Relaxed structures from a DFT study of Y on Ga's site in GaAl7N8 (Cm)

They can include metastable forms and reference structures, such as a clean host or a free molecule. Learned potentials proposed many of the starting structures, and made any amorphous part.

A periodic cell (Al28Ga3N32Y, charge -1, net moment 1 μB), relaxed in DD-RSH-CAM:
64
Lattice="-5.0094 -6.2314 -5.3961 5.0094 -6.2314 5.3961 -5.0098 -6.2314 5.3975" pbc="T T T"
Al -4.98 -7.84 -2.643
Al -7.513 -9.356 -1.816
N -4.366 -9.383 -1.787
Al -2.477 -9.363 -1.788
N -4.413 -6.235 -1.795
Al -2.51 -6.237 -1.797
Al -2.484 -3.104 -1.799
N -2.157 -12.449 -0.005
N -1.903 -9.356 0.013
N -6.956 -9.334 -0.024
Ga -5.018 -9.348 0.018
Al 0.014 -9.305 0.02
Al -5.001 -6.245 0.015
N -1.966 -6.242 0.003
N -1.946 -3.137 0.008
Al -7.482 -10.861 0.933
N -4.445 -10.939 0.93
Al -2.556 -10.896 0.914
N -4.41 -7.778 0.927
Al -2.521 -7.8 0.913
N 0.61 -7.774 0.892
Al -2.51 -4.68 0.898
N 0.608 -4.634 0.883
N 0.692 -10.691 1.024
N 0.743 -1.77 1.085
N -6.872 -14.026 2.745
Al -4.994 -14.026 2.722
N -1.887 -14.032 2.687
N -6.889 -10.914 2.728
Al -4.996 -10.932 2.706
N -1.871 -10.918 2.686
Al 0.029 -10.869 2.726
N -1.864 -7.818 2.683
Al 0.019 -7.796 2.671
Al 0.021 -4.65 2.664
N -1.86 -4.644 2.673
Al -5.026 -7.804 2.769
N -4.252 -6.186 3.311
Al -2.422 -6.224 3.525
N -4.411 -15.591 3.596
N -4.365 -12.479 3.554
Al -2.468 -12.467 3.582
N -4.354 -9.419 3.551
Al -2.486 -9.366 3.578
N 0.634 -9.316 3.576
N 0.545 -6.227 3.563
Al 2.446 -6.248 3.573
Al -5.022 -9.282 5.344
N -1.898 -12.46 5.383
Ga -5.02 -12.438 5.382
N -1.928 -9.363 5.379
Ga 0.004 -9.344 5.379
Y -4.944 -6.29 5.353
N -1.953 -6.235 5.397
Al 0.012 -6.233 5.389
Al -2.512 -14.012 6.271
Al -2.516 -10.905 6.279
N 0.61 -10.922 6.266
Al -2.442 -7.839 6.346
N 0.569 -7.769 6.333
Al 2.463 -7.805 6.287
Al 0.018 -10.893 8.026
N -1.948 -14.022 8.053
N -1.899 -10.918 8.086

A periodic cell (Al28Ga3N32Y, charge -2, net moment 2 μB), relaxed in DD-RSH-CAM:
64
Lattice="-5.0094 -6.2314 -5.3961 5.0094 -6.2314 5.3961 -5.0098 -6.2314 5.3975" pbc="T T T"
Al -4.965 -7.81 -2.644
N -4.373 -9.365 -1.786
Al -2.485 -9.352 -1.782
Al -7.487 -9.325 -1.817
N -4.407 -6.221 -1.755
Al -2.506 -6.221 -1.775
Al -2.485 -3.09 -1.782
N -6.934 -12.452 0.01
N -2.198 -12.452 0
N -6.94 -9.327 -0.019
Ga -5.008 -9.33 0.021
N -1.954 -9.312 0.027
N -1.974 -6.221 0.024
Ga -0.015 -6.221 -0.008
N -1.954 -3.129 0.027
N -4.443 -10.922 0.938
Al -2.546 -10.88 0.901
N -4.425 -7.764 0.94
Al -2.534 -7.776 0.931
N 0.591 -7.815 0.868
Al -2.534 -4.666 0.931
N 0.591 -4.627 0.868
Al -7.454 -10.854 0.954
N 0.75 -10.689 1.094
N 0.749 -1.753 1.093
Al -4.983 -13.992 2.719
N -1.861 -14.002 2.686
Al -4.983 -10.912 2.719
N -1.861 -10.903 2.686
N -1.844 -7.814 2.687
Al 0.032 -7.807 2.657
N -1.844 -4.628 2.687
Al 0.032 -4.634 2.657
N -6.867 -14.005 2.755
N -6.867 -10.9 2.755
Al 0.044 -10.863 2.752
Al -5.024 -7.797 2.774
N -4.198 -6.221 3.289
Al -2.391 -6.221 3.535
N 0.542 -6.221 3.549
N -4.346 -15.504 3.56
N -4.357 -12.452 3.56
Al -2.463 -12.452 3.582
N -4.346 -9.4 3.56
Al -2.478 -9.348 3.579
N 0.636 -9.308 3.61
Al 2.445 -6.221 3.573
Y -4.954 -6.22 5.31
Al -5.026 -15.652 5.355
N -1.91 -12.452 5.387
Al -5.026 -9.253 5.355
N -1.931 -9.346 5.378
Ga 0.002 -9.342 5.417
Al 0.036 -6.221 5.386
Al -0.001 -12.452 5.452
Al -2.534 -14.017 6.267
Al -2.535 -10.888 6.267
N 0.585 -10.909 6.336
N 0.566 -7.75 6.335
Al 2.463 -7.793 6.297
Al -2.445 -7.819 6.351
N -1.956 -14.01 8.055
N -1.957 -10.895 8.055
Al -0.015 -10.876 8.17

A periodic cell (Al28Ga3N32Y, charge +1, net moment 1 μB), relaxed in DD-RSH-CAM:
64
Lattice="-5.0094 -6.2314 -5.3961 5.0094 -6.2314 5.3961 -5.0098 -6.2314 5.3975" pbc="T T T"
Al -5.006 -7.855 -2.668
Al -7.516 -9.364 -1.812
N -4.372 -9.39 -1.824
Al -2.485 -9.374 -1.811
N -4.417 -6.247 -1.831
Al -2.505 -6.247 -1.806
Al -2.465 -3.11 -1.79
N -7.002 -12.465 0.006
Y -9.902 -12.384 0.043
Ga -4.997 -9.353 -0.019
N -1.905 -9.372 0
N -6.942 -9.332 -0.015
Al -4.994 -6.248 -0.007
N -1.957 -6.247 -0.007
Al 0.011 -3.169 0.013
N -1.897 -3.116 0.005
Al -7.343 -10.859 0.944
N -4.455 -10.941 0.937
Al -2.57 -10.908 0.911
N -4.387 -7.782 0.881
Al -2.505 -7.801 0.898
N 0.631 -7.803 0.92
Al -2.498 -4.677 0.889
N 0.624 -4.685 0.916
N 0.668 -1.745 0.997
N 0.742 -10.557 1.106
Al -5 -7.81 2.647
N -6.893 -14.035 2.721
Al -5.005 -14.027 2.704
N -1.899 -14.043 2.696
N -6.879 -10.914 2.738
Al -4.988 -10.918 2.732
N -1.905 -10.914 2.694
N -1.881 -7.821 2.683
Al 0.006 -7.797 2.692
N -1.885 -4.666 2.68
Al 0.007 -4.684 2.686
Al -0.031 -10.872 2.837
N -4.327 -6.245 3.381
Al -2.455 -6.242 3.524
N -4.418 -15.609 3.593
N -4.374 -12.483 3.561
Al -2.482 -12.487 3.595
N -4.415 -9.347 3.6
Al -2.518 -9.348 3.592
N 0.646 -9.322 3.575
N 0.554 -6.243 3.587
Al 2.459 -6.242 3.579
Al -5.041 -15.457 5.353
Ga -5.018 -12.459 5.385
N -1.886 -12.473 5.387
N -1.941 -9.372 5.381
Ga -0.004 -9.347 5.399
Al 0.001 -6.246 5.395
N 2.933 -6.234 5.394
Al -2.484 -14.013 6.295
Al -2.498 -10.929 6.288
N 0.623 -10.936 6.266
Al -2.472 -7.854 6.332
N 0.579 -7.771 6.326
Al 2.472 -7.807 6.304
Al 0.005 -10.917 8.024
N -1.895 -14.022 8.091
N -1.896 -10.928 8.085

A periodic cell (Al28Ga3N32Y, charge +2), relaxed in DD-RSH-CAM:
64
Lattice="-5.0094 -6.2314 -5.3961 5.0094 -6.2314 5.3961 -5.0098 -6.2314 5.3975" pbc="T T T"
Al -5.009 -7.841 -2.663
N -4.447 -6.227 -1.855
Al -7.525 -9.376 -1.773
N -4.392 -9.388 -1.848
Al -2.531 -9.321 -1.841
Al -2.52 -6.215 -1.804
Al -2.488 -3.112 -1.806
Ga -4.955 -9.265 -0.07
Al -0.255 -9.325 -0.077
N -6.943 -9.368 0.012
N -2.126 -9.212 -0.043
Ga -0.033 -6.298 0.018
N -1.973 -6.182 -0.003
Al 0.014 -3.183 0.043
N -1.888 -3.045 0.006
N -1.722 -12.158 0.187
N -0.528 -11.02 0.84
Al -6.707 -10.907 0.945
N -4.601 -10.939 0.944
N 0.582 -7.938 0.884
N -4.435 -7.74 0.882
Al -2.567 -7.7 0.898
N 0.63 -4.733 0.899
Al -2.493 -4.623 0.886
Al -2.582 -10.715 1.021
N 0.739 -1.84 1.062
Al -5.022 -7.787 2.637
N -6.849 -14.002 2.737
Al -4.965 -14.037 2.712
N -1.849 -7.821 2.663
Al 0.039 -7.847 2.663
Al 0.048 -4.684 2.672
N -1.838 -4.634 2.668
N -1.896 -14.03 2.764
N -6.844 -10.903 2.76
Al -4.917 -10.913 2.849
Al -0.26 -10.949 2.765
N -2.139 -10.879 2.856
N -4.26 -6.228 3.254
Al -2.38 -6.226 3.409
N 0.616 -9.423 3.472
N -4.429 -15.628 3.618
N -4.402 -12.518 3.604
N -4.432 -9.281 3.639
N 0.662 -6.26 3.599
Al 2.578 -6.158 3.56
Al -2.544 -12.5 3.674
Al -2.545 -9.28 3.665
Ga 0.06 -9.348 5.338
N -1.904 -12.502 5.432
Al -0.005 -12.443 5.382
N -1.876 -9.377 5.403
Y -4.373 -6.273 5.362
N -1.949 -6.278 5.376
Al 0.063 -6.311 5.352
N 0.637 -10.901 6.245
Al -2.526 -14.057 6.31
Al -2.49 -10.936 6.281
N 0.698 -7.75 6.303
Al -2.392 -7.936 6.395
Al 2.601 -7.76 6.388
Al 0.024 -10.891 8.001
N -1.909 -13.993 8.125
N -1.876 -10.868 8.075
